Relaxed structures: Im-3m V(110) on Fm-3m LaP(100)

6 cells of V(110) on 2 of LaP(100), with [1-10] along [011]; the film is strained by +1.5% and −4.3% in the plane and +1.4% along its normal. The learned potential PET-MAD placed the film on the substrate, for up to three pairs of terminations. DFT then relaxed up to 6 Å on each side of the interface, with the rest of the substrate held and the rest of the film rigid, and the same atoms of each slab alone.

The interface (La16P16V36), relaxed in r2SCAN+rVV10:
68
Lattice="4.2778 0 0 0 8.5556 0 0 0 48" pbc="T T F"
P 4.277 0.009 6.928
P 4.277 4.287 6.928
La 2.141 2.151 6.978
La 2.141 6.429 6.978
La 0.003 0.008 9.922
P 2.133 2.144 9.89
La 0.003 4.286 9.922
P 2.133 6.421 9.89
P 0 0 12.902
La 2.139 2.139 12.902
P 0 4.278 12.902
La 2.139 6.417 12.902
La 0 0 15.927
P 2.139 2.139 15.927
La 0 4.278 15.927
P 2.139 6.417 15.927
P 0 0 18.952
La 2.139 2.139 18.952
P 0 4.278 18.952
La 2.139 6.417 18.952
La 0 0 21.977
P 2.139 2.139 21.977
La 0 4.278 21.977
P 2.139 6.417 21.977
La 2.14 2.11 24.91
P 0 4.274 24.883
La 2.14 6.436 24.912
P 0.001 8.551 25.168
La 0.004 4.259 27.692
La 0.003 8.539 28.237
P 2.143 2.417 28.658
P 2.143 6.102 28.658
V 0.005 2.757 30.407
V 2.143 4.258 30.393
V 0.004 5.76 30.408
V 2.143 1.299 30.738
V 2.142 7.218 30.738
V 0.003 8.535 31.018
V 0.006 4.257 32.498
V 2.144 2.872 32.638
V 2.143 5.642 32.638
V 0.004 1.468 32.798
V 0.002 7.047 32.799
V 2.142 8.535 32.892
V 2.145 4.256 34.732
V 0.006 2.86 34.778
V 0.004 5.652 34.778
V 2.144 1.445 34.873
V 2.142 7.068 34.873
V 0.003 8.535 34.907
V 0.005 1.402 36.992
V 2.144 2.828 36.992
V 0.005 4.254 36.992
V 2.144 5.68 36.992
V 0.005 7.106 36.992
V 2.144 8.532 36.992
V 2.144 1.397 39.141
V 0.005 2.823 39.141
V 2.144 4.249 39.141
V 0.005 5.675 39.141
V 2.144 7.101 39.141
V 0.005 8.527 39.141
V 0.007 1.396 41.149
V 2.146 2.822 41.149
V 0.007 4.247 41.149
V 2.146 5.673 41.149
V 0.007 7.099 41.149
V 2.146 8.525 41.149

The strained slab of Im-3m V(110) alone (V36), relaxed in r2SCAN+rVV10:
36
Lattice="4.2778 0 0 0 8.5556 0 0 0 24" pbc="T T F"
V 2.149 1.396 6.735
V 0.01 2.822 6.735
V 2.149 4.248 6.735
V 0.01 5.674 6.735
V 2.149 7.1 6.735
V 0.01 8.526 6.735
V 0.01 1.397 8.766
V 2.149 2.823 8.766
V 0.01 4.249 8.766
V 2.149 5.675 8.766
V 0.01 7.101 8.766
V 2.149 8.527 8.766
V 2.149 1.398 10.883
V 0.01 2.824 10.883
V 2.149 4.25 10.883
V 0.01 5.676 10.883
V 2.149 7.102 10.883
V 0.01 8.528 10.883
V 0.01 1.397 13.059
V 2.149 2.823 13.059
V 0.01 4.249 13.059
V 2.149 5.675 13.059
V 0.01 7.101 13.059
V 2.149 8.527 13.059
V 2.15 1.392 15.208
V 0.011 2.818 15.208
V 2.15 4.244 15.208
V 0.011 5.67 15.208
V 2.15 7.096 15.208
V 0.011 8.522 15.208
V 0.013 1.391 17.215
V 2.152 2.817 17.215
V 0.013 4.243 17.215
V 2.152 5.669 17.215
V 0.013 7.095 17.215
V 2.152 8.521 17.215
